Relaxed surfaces of K2CuCl5 (Pnma)

Miller indices refer to the conventional cell with roughly a = 8.7 Å, b = 6.7 Å, c = 13.4 Å. A slab's termination, or an adsorbate's site, needn't be the most stable one. Unless it was free, the lattice is the bulk crystal's, which may come from another functional.

A (010) slab (40 Cl, 8 Cu and 16 K atoms), relaxed in r2SCAN+rVV10 with the first 26 atoms held:
64
Lattice="8.5093 0 0 0 13.6702 0 0 0 28.9509" pbc="T T F"
Cl 6.021 1.311 12.803
K 0.334 2.746 12.803
K 4.589 4.089 12.803
Cl 1.766 5.524 12.803
Cu 2.719 7.664 12.803
K 6.994 7.961 12.803
Cl 3.931 9.594 12.803
Cl 8.186 10.911 12.803
K 2.739 12.544 12.803
Cu 6.973 12.841 12.803
Cl 0 0 14.475
Cl 2.933 1.577 14.483
Cl 7.187 5.258 14.483
Cl 4.255 6.835 14.475
Cl 1.322 8.412 14.468
Cl 5.577 12.094 14.468
Cu 1.536 0.829 16.148
K 5.77 1.126 16.148
Cl 0.324 2.759 16.148
Cl 4.578 4.076 16.148
K 1.515 5.709 16.148
Cu 5.79 6.006 16.148
Cl 6.743 8.146 16.148
K 3.92 9.581 16.148
K 8.175 10.924 16.148
Cl 2.489 12.359 16.148
Cl 6.172 11.164 7.388
Cl 7.219 13.05 7.691
Cl 3.113 1.105 7.808
Cl 8.44 1.487 8.093
Cl 4.648 4.518 8.543
Cu 1.676 0.657 9.398
Cl 6.919 7.875 9.358
K 5.601 1.497 9.626
Cu 5.92 5.929 9.558
Cl 2.476 12.171 9.606
K 1.768 5.176 9.72
K 4.236 9.691 9.734
K 8.263 10.837 9.747
Cl 7.308 4.492 10.59
Cl 2.681 2.303 10.865
Cl 0.149 0.168 11.023
Cl 1.405 8.316 10.99
Cl 5.676 12.201 11.023
Cl 4.297 6.759 11.087
Cl 7.087 5.366 17.928
Cl 4.104 7.004 17.928
Cl 8.466 13.593 17.865
Cl 2.849 1.481 17.961
Cl 1.576 9.141 18.092
Cl 5.458 11.32 18.364
K 0.017 2.856 19.218
K 4.504 3.999 19.205
K 2.49 12.017 19.232
Cl 1.783 5.329 19.345
K 7.157 8.335 19.326
Cu 6.844 12.761 19.393
Cl 5.841 1.035 19.59
Cu 2.574 7.488 19.551
Cl 8.119 11.355 20.41
Cl 4.322 8.311 20.864
Cl 1.136 7.932 21.14
Cl 5.544 6.21 21.26
Cl 6.595 4.322 21.56

A (010) slab (40 Cl, 8 Cu and 16 K atoms, net moment 2.1 μB), relaxed in r2SCAN+rVV10 with the first 32 atoms held:
64
Lattice="8.5093 0 0 0 13.6702 0 0 0 27.2718" pbc="T T F"
Cl 0 0 11.131
Cl 2.933 1.577 11.124
Cl 7.187 5.258 11.124
Cl 4.255 6.835 11.131
Cl 1.322 8.412 11.138
Cl 5.577 12.094 11.138
Cl 6.021 1.311 12.803
K 0.334 2.746 12.803
K 4.589 4.089 12.803
Cl 1.766 5.524 12.803
Cu 2.719 7.664 12.803
K 6.994 7.961 12.803
Cl 3.931 9.594 12.803
Cl 8.186 10.911 12.803
K 2.739 12.544 12.803
Cu 6.973 12.841 12.803
Cl 0 0 14.475
Cl 2.933 1.577 14.483
Cl 7.187 5.258 14.483
Cl 4.255 6.835 14.475
Cl 1.322 8.412 14.468
Cl 5.577 12.094 14.468
Cu 1.536 0.829 16.148
K 5.77 1.126 16.148
Cl 0.324 2.759 16.148
Cl 4.578 4.076 16.148
K 1.515 5.709 16.148
Cu 5.79 6.006 16.148
Cl 6.743 8.146 16.148
K 3.92 9.581 16.148
K 8.175 10.924 16.148
Cl 2.489 12.359 16.148
Cl 1.327 9.642 7.086
Cl 5.582 10.863 7.086
Cl 2.815 8.195 7.394
Cl 7.07 12.311 7.394
Cl 0.399 0.48 7.601
Cl 4.654 6.356 7.601
Cl 6.975 7.824 9.252
Cl 2.72 12.681 9.252
Cu 1.608 0.952 9.431
Cu 5.863 5.883 9.431
Cl 0.564 2.912 9.521
Cl 4.819 3.923 9.521
K 6.026 1.094 9.578
K 1.772 5.741 9.578
K 4.245 9.635 9.761
K 8.5 10.87 9.761
Cl 4.214 6.957 17.934
Cl 8.469 13.548 17.934
Cl 2.857 1.498 18.075
Cl 7.112 5.338 18.075
Cl 1.183 8.988 18.251
Cl 5.437 11.518 18.251
K 0.173 2.831 19.12
K 4.427 4.004 19.12
K 6.694 8.58 19.24
K 2.44 11.926 19.24
Cu 2.588 7.644 19.45
Cu 6.842 12.861 19.45
Cl 5.97 1.211 19.739
Cl 1.715 5.624 19.739
Cl 3.733 9.136 20.537
Cl 7.988 11.369 20.537

A (010) slab (40 Cl, 8 Cu and 16 K atoms, net moment 2 μB), relaxed in r2SCAN+rVV10 with the first 32 atoms held:
64
Lattice="8.5093 0 0 0 13.6702 0 0 0 27.2718" pbc="T T F"
Cl 0 0 11.131
Cl 2.933 1.577 11.124
Cl 7.187 5.258 11.124
Cl 4.255 6.835 11.131
Cl 1.322 8.412 11.138
Cl 5.577 12.094 11.138
Cl 6.021 1.311 12.803
K 0.334 2.746 12.803
K 4.589 4.089 12.803
Cl 1.766 5.524 12.803
Cu 2.719 7.664 12.803
K 6.994 7.961 12.803
Cl 3.931 9.594 12.803
Cl 8.186 10.911 12.803
K 2.739 12.544 12.803
Cu 6.973 12.841 12.803
Cl 0 0 14.475
Cl 2.933 1.577 14.483
Cl 7.187 5.258 14.483
Cl 4.255 6.835 14.475
Cl 1.322 8.412 14.468
Cl 5.577 12.094 14.468
Cu 1.536 0.829 16.148
K 5.77 1.126 16.148
Cl 0.324 2.759 16.148
Cl 4.578 4.076 16.148
K 1.515 5.709 16.148
Cu 5.79 6.006 16.148
Cl 6.743 8.146 16.148
K 3.92 9.581 16.148
K 8.175 10.924 16.148
Cl 2.489 12.359 16.148
Cl 3.191 7.981 7.437
Cl 1.88 9.68 7.369
Cl 6.134 10.826 7.369
Cl 7.445 12.524 7.437
Cl 0.507 0.789 7.469
Cl 4.761 6.046 7.469
Cl 6.904 7.744 9.162
Cl 2.649 12.761 9.162
Cu 1.605 1.049 9.409
Cu 5.86 5.786 9.409
K 6.001 1.055 9.58
Cl 0.533 2.978 9.62
Cl 4.788 3.857 9.62
K 1.747 5.78 9.58
K 4.176 9.717 9.757
K 8.431 10.788 9.757
Cl 4.218 6.951 17.918
Cl 8.473 13.554 17.918
Cl 2.866 1.496 18.07
Cl 7.12 5.339 18.07
Cl 1.192 8.977 18.243
Cl 5.447 11.529 18.243
K 0.181 2.831 19.121
K 4.436 4.004 19.121
K 6.696 8.584 19.238
K 2.442 11.921 19.238
Cu 2.59 7.639 19.452
Cu 6.845 12.866 19.452
Cl 5.983 1.22 19.751
Cl 1.728 5.615 19.751
Cl 3.742 9.132 20.533
Cl 7.997 11.373 20.533

A (101) slab (40 Cl, 8 Cu and 16 K atoms), relaxed in r2SCAN+rVV10 with the first 26 atoms held:
64
Lattice="6.6884 0 0 0 16.1022 0 0 0 30.0081" pbc="T T F"
Cl 1.672 12.346 12.199
K 5.016 2.093 13.273
Cu 1.672 4.389 13.262
Cl 1.672 6.668 13.271
K 5.016 6.651 13.269
Cl 0.007 9.66 13.348
Cl 3.337 9.66 13.348
Cl 1.672 2.069 13.584
K 1.672 15.056 13.837
Cl 5.016 15.061 13.821
Cu 1.672 11.032 14.138
Cl 0 4.497 15.004
Cl 3.344 4.497 15.004
Cl 0 12.548 15.004
Cl 3.344 12.548 15.004
Cu 5.016 14.063 15.87
Cl 1.672 10.035 16.187
K 5.016 10.04 16.171
Cl 5.016 6.925 16.424
K 1.672 2.342 16.739
Cl 5.016 2.326 16.737
Cu 5.016 4.604 16.746
K 1.672 6.9 16.735
Cl 3.351 15.436 16.66
Cl 6.681 15.436 16.66
Cl 5.016 12.75 17.809
Cl 3.443 16.005 7.922
Cl 1.796 4.864 8.196
Cl 2.947 10.4 8.564
K 5.172 4.951 8.661
Cl 3.077 7.309 8.715
Cl 5.184 13.688 9.127
Cu 4.43 8.977 9.249
K 1.962 13.5 9.249
Cu 5.041 15.858 9.423
Cl 5.186 1.962 9.537
Cl 5.921 10.579 9.613
K 1.906 2.201 9.926
Cl 5.661 7.507 10.3
Cl 0.186 15.732 10.631
K 1.543 8.919 10.892
Cl 3.267 15.715 11.334
Cl 0.039 4.267 11.66
Cl 3.377 4.313 11.706
K 5.027 12.299 12.153
K 1.683 12.797 17.857
Cl 0.033 4.681 18.302
Cl 3.383 4.726 18.348
Cl 6.61 9.38 18.674
K 4.888 0.074 19.116
Cl 3.53 9.362 19.377
Cl 2.317 1.485 19.707
K 5.251 6.792 20.084
Cl 2.578 14.516 20.396
Cl 1.841 7.03 20.471
Cu 1.696 9.236 20.585
Cu 1.086 0.015 20.758
K 5.305 11.595 20.759
Cl 1.839 11.406 20.88
Cl 6.422 1.683 21.292
K 1.829 4.04 21.346
Cl 6.292 14.694 21.444
Cl 5.142 4.127 21.811
Cl 0.099 9.089 22.085

A (012) slab (60 Cl, 12 Cu and 24 K atoms), relaxed in r2SCAN+rVV10 with the first 40 atoms held:
96
Lattice="8.5093 0 0 0 19.1262 0 0 0 30.076" pbc="T T F"
Cl 0.324 3.141 12.187
K 3.92 12.695 12.178
Cl 2.933 1.132 12.55
Cl 1.322 10.685 12.56
Cl 7.187 6.092 12.745
Cl 5.577 15.665 12.735
Cl 4.578 4.083 13.108
K 8.175 13.655 13.117
Cu 2.719 8.986 13.228
K 6.994 9.198 13.435
Cl 6.021 18.894 13.565
Cl 4.255 7.224 13.843
Cl 0 16.787 13.843
Cl 2.489 14.681 14.121
K 1.515 5.25 14.251
Cu 5.79 5.462 14.458
K 0.334 0.793 14.568
Cl 3.931 10.366 14.577
Cl 1.322 8.356 14.941
Cl 2.933 17.909 14.951
Cl 7.187 3.763 15.125
Cl 5.577 13.317 15.135
K 4.589 1.753 15.508
Cl 8.186 11.307 15.499
Cu 1.536 16.211 15.618
K 5.77 16.423 15.825
Cl 6.743 6.992 15.955
Cl 4.255 4.885 16.233
Cl 0 14.448 16.233
Cl 1.766 2.779 16.511
K 2.739 12.474 16.641
Cu 6.973 12.686 16.848
K 3.92 8.017 16.959
Cl 0.324 17.59 16.968
Cl 1.322 6.007 17.341
Cl 2.933 15.58 17.331
Cl 7.187 1.415 17.526
Cl 5.577 10.988 17.516
K 8.175 8.977 17.898
Cl 4.578 18.531 17.889
Cl 0.461 15.218 7.194
Cl 6.931 10.813 7.923
Cl 4.15 9.165 8.34
Cl 2.547 17.088 8.461
K 8.169 18.095 8.533
Cl 6.509 3.354 8.57
Cl 8.43 2.28 8.702
Cu 2.02 15.002 8.71
K 6.749 13.732 8.778
Cl 2.063 1.14 9.045
Cl 1.343 13.01 9.28
K 1.193 9.834 9.558
Cu 5.692 10.11 9.645
Cl 2.811 4.245 9.881
Cl 3.831 14.744 9.889
K 0.049 5.438 10.054
Cl 7.164 8.168 10.152
Cl 5.59 17.997 10.296
Cl 8.2 15.769 10.699
K 4.6 6.589 10.773
Cu 2.101 2.459 11.009
Cl 6.671 11.69 11.052
K 5.972 1.851 11.339
Cl 4.289 9.66 11.416
Cl 0.008 18.94 11.436
Cl 1.794 7.478 11.714
K 2.829 17.183 11.875
Cu 7.004 17.335 12.038
Cu 2.749 4.337 18.038
K 7.083 4.49 18.201
Cl 6.048 14.195 18.362
Cl 4.262 2.732 18.64
K 1.718 0.695 18.737
Cl 0.034 12.012 18.66
Cl 2.416 9.983 19.024
Cu 6.355 0.087 19.067
K 0.345 15.084 19.303
Cl 3.945 5.903 19.377
Cl 1.335 3.676 19.78
Cl 2.909 13.505 19.924
K 4.304 16.235 20.022
Cl 8.086 6.929 20.187
Cl 7.065 17.427 20.195
Cu 1.438 11.563 20.431
K 5.447 11.839 20.518
Cl 5.598 8.663 20.796
Cl 6.318 1.406 21.031
K 2.494 7.94 21.298
Cl 4.175 0.266 21.374
Cu 6.274 6.671 21.366
K 3.914 3.577 21.543
Cl 2.255 18.319 21.506
Cl 6.802 4.585 21.615
Cl 8.404 12.508 21.736
Cl 2.676 10.86 22.153
Cl 4.716 6.454 22.882

A (111) slab (60 Cl, 12 Cu and 24 K atoms), relaxed in r2SCAN+rVV10 with the first 35 atoms held:
96
Lattice="10.8232 0 0 4.1332 14.6467 0 0 0 29.9496" pbc="T T F"
Cl 12.647 13.824 12.132
Cl 8.766 5.149 12.354
K 12.732 9.182 12.688
Cl 11.846 6.143 13.061
Cl 5.168 9.443 13.264
Cl 4.488 6.18 13.706
Cu 9.719 6.681 13.746
K 8.249 10.432 13.951
Cl 7.123 13.343 14.122
Cl 4.368 1.763 14.193
Cu 2.241 0.905 14.341
Cl 1.288 2.975 14.335
Cl 0 0 14.385
Cl 7.478 7.323 14.385
Cl 13.669 11.672 14.434
Cu 12.716 13.741 14.428
Cl 7.833 1.304 14.647
Cl 10.589 12.884 14.576
K 6.708 4.214 14.818
Cu 5.237 7.966 15.023
Cl 10.468 8.467 15.064
Cl 9.788 5.203 15.505
Cl 3.11 8.504 15.708
K 2.225 5.464 16.081
Cl 6.19 9.498 16.415
Cl 2.31 0.823 16.637
K 10.053 2.017 16.79
Cl 5.412 6.379 16.839
K 5.254 12.516 16.787
Cl 12.89 13.703 16.839
K 5.57 0.243 16.89
K 11.594 10.742 16.887
Cl 8.513 11.936 17.04
Cl 4.633 3.261 17.262
K 8.599 7.294 17.596
K 6.512 11.257 8.147
Cl 8.207 4.454 8.432
Cl 9.541 11.547 8.413
Cl 5.204 8.423 8.526
Cl 8.61 8.441 8.804
Cl 7.587 14.163 8.982
Cl 3.59 2.547 9.06
Cu 1.99 1.115 9.247
K 12.076 13.013 9.199
Cl 4.49 14.267 9.194
Cu 3.217 8.841 9.285
Cl 3.602 11.004 9.342
Cl 11.883 9.158 9.441
Cl 8.059 1.548 9.53
Cl 11.402 2.785 9.468
K 10.588 6.124 9.845
Cu 6.999 3.407 9.882
Cl 5.573 5.016 9.894
Cl 2.966 6.833 10.086
Cu 9.442 10.02 10.138
Cl 7.225 10.788 11.031
K 6.606 7.564 11.232
Cl 10.512 11.397 11.527
Cl 6.169 2.621 11.731
K 3.199 3.889 11.885
Cl 9.594 8.346 11.882
K 9.219 14.27 11.946
Cl 2.083 0.898 11.968
K 4.872 12.606 12.019
K 9.816 2.069 12.166
Cl 7.713 4.153 17.793
Cl 11.177 4.27 18.499
Cu 5.63 4.727 18.689
Cl 12.205 7.752 18.743
K 4.394 8.51 18.9
Cl 13.894 11.476 18.943
Cl 10.849 12.703 19.238
Cl 4.351 14.573 19.206
Cl 7.989 1.064 19.315
Cl 9.541 9.731 19.272
Cu 13.065 13.637 19.271
K 2.604 2.381 19.396
Cl 6.486 10.928 19.43
Cu 8.595 11.829 19.359
Cl 7.804 14.034 19.506
Cl 3.416 5.468 19.59
Cl 6.616 6.406 19.96
Cu 12.051 5.983 20.119
Cl 5.68 3.205 20.447
K 8.878 4.008 20.591
Cl 10.167 6.845 21.055
K 12.115 10.21 21.141
K 5.927 0.089 21.476
K 5.328 12.728 21.531
K 7.424 8.917 21.579
Cl 13.039 13.407 21.596
Cl 4.39 9.677 21.829
Cl 8.783 11.776 21.759
Cl 11.996 4.506 21.903
Cl 2.267 2.36 22.475
Cl 3.094 0.432 23.081

A (001) slab (20 Cl, 4 Cu and 8 K atoms), relaxed in r2SCAN+rVV10:
32
Lattice="6.6884 0 0 0 8.5093 0 0 0 29.2302" pbc="T T F"
Cl 3.242 3.738 8.016
Cl 3.299 0.691 8.651
Cu 1.958 2.34 9.042
K 1.606 6.641 8.98
Cl 5.027 6.679 9.193
Cl 0.199 1.106 9.288
Cl 1.265 3.869 10.471
K 4.873 4.027 10.587
K 5.085 8.15 11.815
Cl 1.757 8.186 11.843
Cl 3.309 5.516 13.038
Cl 0.006 5.627 13.052
Cl 5.001 2.474 13.274
K 1.636 2.771 13.502
Cu 1.708 6.988 13.787
Cl 0.088 0.076 14.6
Cl 3.432 8.44 14.613
Cu 5.052 1.528 15.427
K 4.98 5.745 15.711
Cl 1.657 6.042 15.939
Cl 3.351 2.889 16.161
Cl 6.654 2.999 16.176
Cl 5.1 0.329 17.37
K 1.741 0.367 17.399
K 1.529 4.489 18.627
Cl 4.61 4.647 18.741
Cl 3.542 7.409 19.926
Cl 1.683 1.837 20.021
K 4.95 1.875 20.233
Cu 5.302 6.176 20.171
Cl 6.643 7.825 20.561
Cl 6.585 4.778 21.198

A (102) slab (40 Cl, 8 Cu and 16 K atoms), relaxed in r2SCAN+rVV10 with the first 16 atoms held:
64
Lattice="6.6884 0 0 0 21.829 0 0 0 26.2177" pbc="T T F"
Cu 1.672 5.956 11.501
K 5.016 3.793 12.271
Cl 1.672 12.251 12.393
K 5.016 12.251 12.376
Cl 1.672 3.873 12.572
Cl 5.016 15.351 13.025
K 1.672 15.662 13.038
Cl 0 6.634 13.109
Cl 3.344 6.634 13.109
K 5.016 19.435 13.18
Cl 1.672 19.746 13.193
Cl 5.016 9.395 13.645
K 1.672 1.017 13.842
Cl 5.016 1.017 13.825
K 1.672 9.475 13.947
Cu 5.016 7.312 14.717
Cl 3.347 0.133 7.873
Cl 1.697 13.045 7.872
K 5.034 12.917 8.136
Cl 5.012 16.165 8.409
Cl 5.109 2.585 8.621
K 1.677 16.117 8.693
K 1.879 2.873 9.141
Cu 4.965 0.517 9.315
Cl 5.155 20.205 9.725
Cl 0.004 10.924 9.862
Cl 3.41 10.911 9.885
Cl 0.051 5.322 10.014
Cl 3.368 5.387 10.049
Cu 1.709 12.436 10.12
K 1.899 20.218 10.121
Cl 3.344 14.212 10.489
Cl 6.687 14.232 10.478
Cl 0.046 0.854 10.573
K 5.036 8.054 10.698
Cu 5.028 15.925 10.733
Cl 1.661 8.101 10.77
Cl 0 17.502 11.027
Cl 3.36 17.482 11.036
Cl 3.24 0.973 11.226
Cl 6.583 12.294 14.992
Cl 0.016 17.615 15.182
Cl 3.345 17.595 15.191
Cl 5.005 5.167 15.447
K 1.692 5.215 15.52
Cu 1.684 19.172 15.485
Cl 3.39 12.413 15.645
Cl 0 20.885 15.729
Cl 3.343 20.865 15.74
Cu 5.053 0.832 16.097
K 5.243 14.878 16.096
Cl 0.024 7.881 16.169
Cl 3.395 7.946 16.203
Cl 0.066 2.357 16.333
Cl 3.348 2.344 16.355
Cl 1.81 14.891 16.492
Cu 1.62 12.75 16.903
K 5.223 10.395 17.078
K 5.022 18.98 17.524
Cl 1.764 10.683 17.598
Cl 1.668 18.932 17.809
K 1.69 0.351 18.082
Cl 5.042 0.223 18.346
Cl 0.003 13.135 18.344

A (110) slab (40 Cl, 8 Cu and 16 K atoms), relaxed in r2SCAN+rVV10 with the first 24 atoms held:
64
Lattice="10.8232 0 0 0 13.6702 0 0 0 25.6768" pbc="T T F"
K 2.225 5.709 11.146
Cu 2.241 0.829 11.158
Cl 7.833 1.311 11.301
Cl 0 0 11.524
Cl 5.412 6.835 11.524
Cl 2.99 12.359 11.747
K 8.599 7.961 11.902
Cu 8.582 12.841 11.889
Cl 1.035 8.412 12.346
Cl 6.455 12.094 12.335
K 4.116 9.581 12.632
Cl 9.535 10.911 12.638
K 10.053 2.746 13.045
Cl 4.633 4.076 13.038
Cl 2.31 1.577 13.33
Cl 7.713 5.258 13.342
K 5.57 1.126 13.775
Cu 5.586 6.006 13.787
Cl 0.355 5.524 13.93
Cl 8.757 0 14.153
Cl 3.345 6.835 14.153
Cl 6.335 8.146 14.376
Cu 1.104 7.664 14.519
K 1.12 12.544 14.531
Cl 0.313 3.222 6.701
K 3.173 2.984 7.949
Cl 6.051 1.981 7.978
Cl 8.463 3.619 8.068
Cl 1.419 5.708 8.191
Cu 10.414 4.539 8.282
Cl 4.658 6.024 8.294
K 9.839 1.035 8.708
Cl 7.354 7.375 8.766
Cl 2.081 0.016 8.907
Cu 5.294 7.93 9.154
K 5.515 12.938 9.431
Cl 3.208 8.575 9.462
Cl 8.598 12.071 9.66
Cl 5.987 9.824 9.956
Cl 9.825 5.426 10.203
K 0.763 10.909 10.175
K 6.567 4.198 10.351
Cl 1.196 2.814 10.468
Cl 4.311 1.712 10.719
Cl 9.857 8.546 14.958
Cl 2.149 9.649 15.209
K 7.602 11.032 15.326
K 2.582 4.073 15.502
Cl 4.341 12.265 15.476
Cl 8.185 2.99 15.721
Cl 5.571 5.235 16.016
Cl 0.138 1.737 16.215
K 8.653 6.103 16.245
Cu 8.875 1.094 16.524
Cl 1.265 6.85 16.77
Cl 6.814 0.541 16.91
K 4.332 7.87 16.969
Cu 3.752 11.374 17.395
Cl 9.508 12.858 17.384
Cl 1.922 12.541 17.487
Cl 5.703 10.457 17.609
Cl 8.115 8.815 17.697
K 0.17 9.816 17.728
Cl 3.031 10.056 18.976

A (112) slab (60 Cl, 12 Cu and 24 K atoms), relaxed in r2SCAN+rVV10 with the first 36 atoms held:
96
Lattice="10.8232 0 0 -2.5568 17.2476 0 0 0 27.9022" pbc="T T F"
Cl 8.766 5.514 11.784
Cl 7.244 10.982 11.787
Cl 3.899 15.503 11.948
Cu 6.026 16.367 12.05
Cl 0 0 12.266
Cl -1.278 8.624 12.266
Cu 2.241 0.88 12.482
Cl 4.368 1.744 12.584
Cl 1.023 6.266 12.745
Cl -0.5 11.734 12.748
Cl 7.833 1.175 12.888
Cl 1.288 2.866 13.065
K 1.909 9.285 13.252
Cl 4.488 6.118 13.374
Cu 9.719 6.586 13.554
K 4.904 12.792 13.554
K 6.708 3.917 13.881
Cl 5.168 9.372 13.879
Cl 1.823 13.893 14.04
K -1.436 14.521 13.963
Cl 7.478 7.021 14.35
Cl 6.2 15.644 14.35
Cl 2.31 0.148 14.659
K 3.013 16.767 14.737
Cl 9.788 4.669 14.82
K 8.249 10.125 14.819
K 10.053 1.249 15.146
Cu 5.237 7.455 15.145
Cl -0.355 7.923 15.326
K 2.225 4.756 15.447
Cl 2.845 11.175 15.635
Cl 7.123 12.866 15.811
Cl 4.633 2.307 15.952
Cl 3.11 7.775 15.954
Cl -0.235 12.297 16.116
Cu 1.892 13.161 16.218
Cl 0.232 1.36 7.49
Cl 4.115 2.754 7.791
Cl 4.114 10.293 7.924
Cu 1.99 2.501 7.987
Cl 3.156 12.69 7.953
Cl 2.331 14.655 8.051
Cl 8.775 4.686 8.287
Cl 5.948 6.841 8.477
Cl 1.296 4.505 8.649
Cu 6.811 5.025 9.096
K 6.352 12.073 9.145
Cl 8.472 9.48 9.22
K -1.927 16.002 9.477
K -0.256 7.06 9.588
Cl -1.41 12.679 9.641
Cu 3.021 9.777 9.8
Cl 5.953 17.106 9.854
K 5.381 0.516 9.954
Cl 2.966 7.614 10.028
Cl 0.787 10.119 10.103
Cl 2.14 1.453 10.2
K 9.852 2.699 10.474
Cl 6.439 3.441 10.526
K 1.452 13.257 10.848
K 3.342 4.381 10.928
Cu -1.449 10.701 10.929
Cl 3.8 11.343 11.165
K 6.431 7.965 11.352
Cl 6.956 14.367 11.443
Cl 0.436 16.011 11.664
Cl 5.398 5.362 16.42
Cl 4.131 14.069 16.414
Cl 7.861 2.976 16.617
Cu 6.363 14.9 16.699
Cl 8.464 15.834 16.805
Cl 6.266 8.564 16.933
Cl 1.123 15.273 16.885
K 8.39 6.07 17.214
Cl 5.421 16.889 17.319
Cu 5.653 3.333 17.65
K 1.261 9.541 17.751
Cl 0.348 2.836 17.906
K 2.693 0.795 17.957
Cl -1.584 11.02 18.032
K 4.997 11.343 17.988
Cl 2.007 12.568 18.514
Cl 3.061 4.147 18.577
K -0.969 14.036 18.896
Cl 6.426 14.092 18.878
Cl 5.508 1.493 18.989
Cu 0.982 4.682 18.976
K 4.546 6.918 18.98
K 3.212 15.45 19.19
K 8.515 2.124 19.426
Cl 6.48 4.547 19.361
Cl 1.544 6.717 19.501
Cl 8.082 10.108 19.511
Cl 9.82 5.011 19.775
Cl 3.377 9.456 19.835
Cl 0.487 16.204 20.308

A (201) slab (60 Cl, 12 Cu and 24 K atoms), relaxed in r2SCAN+rVV10 with the first 36 atoms held:
96
Lattice="6.6884 0 0 0 28.634 0 0 0 27.8365" pbc="T T F"
Cl 5.016 15.044 11.842
Cl 0 20.843 11.887
Cl 3.344 20.843 11.887
Cl 1.672 26.643 11.932
K 1.672 14.942 12.137
Cu 1.672 0.335 12.205
Cl 1.672 18.113 12.398
K 5.016 18.122 12.384
Cl 1.672 2.538 12.789
K 5.016 2.523 12.783
K 5.016 8.052 12.999
Cl 3.351 12.419 13.124
Cl 6.681 12.419 13.124
Cu 5.016 22.091 13.107
Cl 1.672 8.303 13.184
Cl 0.007 5.414 13.618
Cl 3.337 5.414 13.618
Cl 0 0 13.918
Cl 3.344 0 13.918
Cl 3.351 23.22 14.219
Cl 6.681 23.22 14.219
Cu 1.672 6.542 14.73
Cl 0.007 16.215 14.712
Cl 3.337 16.215 14.712
Cl 5.016 20.331 14.653
K 1.672 20.582 14.837
Cl 5.016 26.096 15.047
K 1.672 26.111 15.053
Cl 5.016 10.521 15.439
K 1.672 10.512 15.453
Cu 5.016 28.299 15.631
K 5.016 13.692 15.7
Cl 5.016 1.991 15.905
Cl 0 7.791 15.949
Cl 3.344 7.791 15.949
Cl 1.672 13.59 15.994
Cl 0.47 14.996 6.689
Cl 1.713 2.299 7.411
K 5.074 2.2 7.924
Cl 4.819 27.788 7.888
Cu 1.348 13.949 8.28
Cl 6.053 25.702 8.276
K 1.656 28.017 8.378
Cl 3.108 4.572 8.53
Cl 0.479 23.838 8.513
K 4.98 15.779 8.741
Cl 1.768 21.057 9.026
K 5.115 21.074 9.198
Cl 3.058 7.546 9.436
Cl 3.077 13.34 9.374
Cu 4.511 5.95 9.52
Cl 6.522 13.061 9.601
Cl 0.002 18.26 9.567
Cl 3.45 18.259 9.589
Cl 6.109 7.336 10.145
Cl 5.65 4.193 10.171
Cu 1.715 19.447 10.601
Cl 6.678 0.64 10.657
Cl 3.344 0.656 10.665
K 1.628 10.589 10.928
Cl 4.894 10.633 10.913
K 1.584 5.33 11.068
K 1.657 23.466 11.444
Cl 4.974 23.649 11.355
Cu 5.004 12.751 11.613
K 5.029 26.805 11.773
K 1.665 1.829 16.063
Cu 1.69 15.887 16.226
K 5.039 5.168 16.396
Cl 1.719 4.984 16.48
K 4.926 23.309 16.767
Cl 1.819 18.01 16.916
K 5.108 18.046 16.908
Cu 4.981 9.186 17.235
Cl 0.027 27.981 17.168
Cl 3.359 27.99 17.184
Cl 2.76 21.304 17.692
Cl 2.306 24.445 17.67
Cl 3.246 10.367 18.249
Cl 0.006 10.379 18.269
Cl 0.235 15.608 18.27
Cu 1.163 22.689 18.317
Cl 3.673 15.265 18.419
Cl 6.397 21.091 18.394
K 1.58 7.56 18.639
Cl 4.931 7.574 18.81
K 1.742 12.855 19.093
Cl 6.234 4.798 19.328
Cl 6.451 24.068 19.306
K 5.106 0.631 19.455
Cu 5.392 14.681 19.545
Cl 0.684 2.948 19.565
Cl 1.943 0.877 19.95
K 1.708 26.459 19.898
Cl 5.086 26.354 20.431
Cl 6.256 13.639 21.147

A (100) slab (40 Cl, 8 Cu and 16 K atoms), relaxed in r2SCAN+rVV10 with the first 34 atoms held:
64
Lattice="6.6884 0 0 0 13.6702 0 0 0 32.5785" pbc="T T F"
Cl 0 0 12.035
Cl 3.344 0 12.035
K 1.672 10.924 12.369
Cl 5.016 10.911 12.358
Cl 0.007 5.258 13.357
Cl 3.337 5.258 13.357
K 5.016 7.961 13.55
Cu 5.016 12.841 13.57
Cl 1.672 8.146 13.801
Cl 5.016 1.311 14.523
K 1.672 1.126 14.774
Cu 1.672 6.006 14.753
Cl 3.351 12.094 14.967
Cl 6.681 12.094 14.967
Cl 1.672 4.076 15.966
K 5.016 4.089 15.955
Cl 0 6.835 16.289
Cl 3.344 6.835 16.289
K 1.672 9.581 16.624
Cl 5.016 9.594 16.613
Cl 0.007 1.577 17.611
Cl 3.337 1.577 17.611
Cu 5.016 7.664 17.825
K 5.016 12.544 17.805
Cl 1.672 12.359 18.055
Cl 5.016 5.524 18.778
Cu 1.672 0.829 19.008
K 1.672 5.709 19.029
Cl 3.351 8.412 19.222
Cl 6.681 8.412 19.222
K 5.016 2.746 20.21
Cl 1.672 2.759 20.22
Cl 0 0 20.544
Cl 3.344 0 20.544
Cl 3.364 6.9 7.823
Cl 5.102 9.554 7.884
K 1.821 9.566 8.079
Cl 0.019 1.522 9.057
Cl 3.35 1.52 9.055
Cu 4.911 7.721 9.15
Cl 1.67 12.293 9.484
K 5.022 12.512 9.569
Cl 5.112 5.737 10.103
Cl 6.683 8.367 10.273
Cu 1.682 0.804 10.418
K 1.819 5.813 10.659
Cl 3.133 8.701 10.739
K 5.029 2.737 11.556
Cl 1.68 2.756 11.621
K 1.685 10.934 21.024
Cl 5.025 10.915 20.959
Cl 6.478 4.968 21.84
K 5.163 7.855 21.918
Cu 5.026 12.868 22.162
Cl 3.338 5.301 22.307
Cl 1.768 7.932 22.475
K 1.678 1.16 23.01
Cl 5.014 1.379 23.095
Cu 1.567 5.949 23.429
Cl 0.007 12.152 23.524
Cl 3.364 12.15 23.523
K 5.165 4.104 24.5
Cl 1.758 4.118 24.698
Cl 0.02 6.771 24.755
